Relaxed structures: AlP/Al0.8125Ga0.1875P0.9375Sb0.0625 on GaP(001)

Each layer is strained to the substrate's lattice, and an alloy is one quasirandom cell.

Bulk Al0.8125Ga0.1875P0.9375Sb0.0625, strained in its (001) plane (Al0.8125Ga0.1875P0.9375Sb0.0625), relaxed in r2SCAN+rVV10:
{"group": "Pm", "cell": {"a": 7.686, "b": 7.686, "c": 11.126, "beta": 90.0}, "sites": [["Al", "1a", 0.0001, 0, 0.0632], ["Al", "1a", 0.0178, 0, 0.5511], ["Al", "1a", 0.5, 0, 0.0632], ["Al", "1b", 0.0009, 0.5, 0.5625], ["Al", "1b", 0.0021, 0.5, 0.0653], ["Al", "2c", 0.2502, 0.2525, 0.3098], ["Al", "2c", 0.2506, 0.2509, 0.8119], ["Al", "2c", 0.7495, 0.2501, 0.312], ["Al", "2c", 0.7495, 0.2679, 0.8234], ["Ga", "1a", 0.4847, 0, 0.5525], ["Ga", "1b", 0.4963, 0.5, 0.0659], ["Ga", "1b", 0.4991, 0.5, 0.5624], ["P", "1a", 0.2499, 0, 0.6872], ["P", "1a", 0.2503, 0, 0.1876], ["P", "1a", 0.7498, 0, 0.1876], ["P", "1b", 0.2493, 0.5, 0.1879], ["P", "1b", 0.25, 0.5, 0.6872], ["P", "1b", 0.7494, 0.5, 0.1876], ["P", "1b", 0.7501, 0.5, 0.6869], ["P", "2c", 0.0024, 0.2539, 0.4338], ["P", "2c", 0.0039, 0.2525, 0.9407], ["P", "2c", 0.4964, 0.2527, 0.9411], ["P", "2c", 0.4974, 0.2532, 0.4343], ["Sb", "1a", 0.7506, 0, 0.6877]]}

A superlattice of the two layers (44 Al, 4 Ga, 47 P and 1 Sb atoms), relaxed in r2SCAN:
96
Lattice="7.6863 0 0 0 7.6863 0 0 0 33.1585" pbc="T T T"
Al 3.847 0 0.663
Al 7.68 0 0.662
Al 3.844 3.843 0.653
Al 7.683 3.843 0.653
P 1.92 0 2.032
P 5.763 0 2.041
P 1.92 3.843 2.028
P 5.763 3.843 2.032
Al 1.92 1.923 3.408
Al 5.764 1.924 3.412
Al 1.92 5.763 3.408
Al 5.764 5.763 3.412
P 0 1.922 4.785
P 3.841 1.922 4.785
P 0 5.764 4.785
P 3.841 5.764 4.785
Al 3.842 0 6.161
Al 7.685 0 6.161
Al -0.001 3.843 6.162
Al 3.842 3.843 6.162
P 1.921 0 7.537
P 5.764 0 7.537
P 1.921 3.843 7.537
P 5.764 3.843 7.537
Al 1.921 1.922 8.913
Al 5.764 1.922 8.914
Al 1.921 5.764 8.913
Al 5.764 5.765 8.914
P 0 1.922 10.289
P 3.842 1.922 10.289
P 0 5.764 10.289
P 3.842 5.764 10.289
Al 0.001 0 11.664
Al 3.841 0 11.663
Al 0.001 3.843 11.666
Al 3.842 3.843 11.667
P 1.922 0 13.043
P 5.763 0 13.034
P 1.921 3.843 13.045
P 5.765 3.843 13.04
Al 1.921 1.921 14.421
Al 5.765 1.918 14.412
Al 1.921 5.765 14.421
Al 5.765 5.768 14.412
P 3.849 1.914 15.789
P 7.681 1.915 15.792
P 3.849 5.773 15.789
P 7.681 5.771 15.792
Al 3.846 0 17.177
Al 7.685 0 17.179
Ga 3.856 3.843 17.152
Al 7.672 3.843 17.153
P 1.922 3.843 18.491
P 1.925 0 18.554
P 5.763 0 18.564
P 5.764 3.843 18.553
Al 5.762 1.924 19.938
Al 1.925 1.955 19.89
Al 1.925 5.731 19.89
Al 5.762 5.762 19.938
P 0.026 1.957 21.284
P 3.819 1.951 21.291
P 0.026 5.729 21.284
P 3.819 5.735 21.291
Al 0.142 0 22.588
Ga 3.725 0 22.607
Al 0.008 3.843 22.723
Ga 3.836 3.843 22.725
P 1.921 0 24.109
Sb 5.773 0 24.116
P 1.921 3.843 24.112
P 5.767 3.843 24.11
Al 1.925 1.928 25.498
Al 1.925 5.758 25.498
Al 5.761 2.062 25.632
Al 5.761 5.624 25.632
P 0.034 1.947 26.936
P 3.811 1.947 26.941
P 0.034 5.739 26.936
P 3.811 5.74 26.941
Al 0.001 0 28.29
Al 3.841 0 28.293
Al 0.03 3.843 28.337
Ga 3.801 3.843 28.343
P 1.921 0 29.676
P 5.764 0 29.667
P 1.914 3.843 29.742
P 5.762 3.843 29.676
Al 1.921 1.906 31.077
Al 5.762 1.92 31.053
Al 1.921 5.78 31.077
Al 5.762 5.767 31.053
P 3.848 1.916 32.441
P 7.678 1.916 32.44
P 3.848 5.771 32.441
P 7.678 5.77 32.44
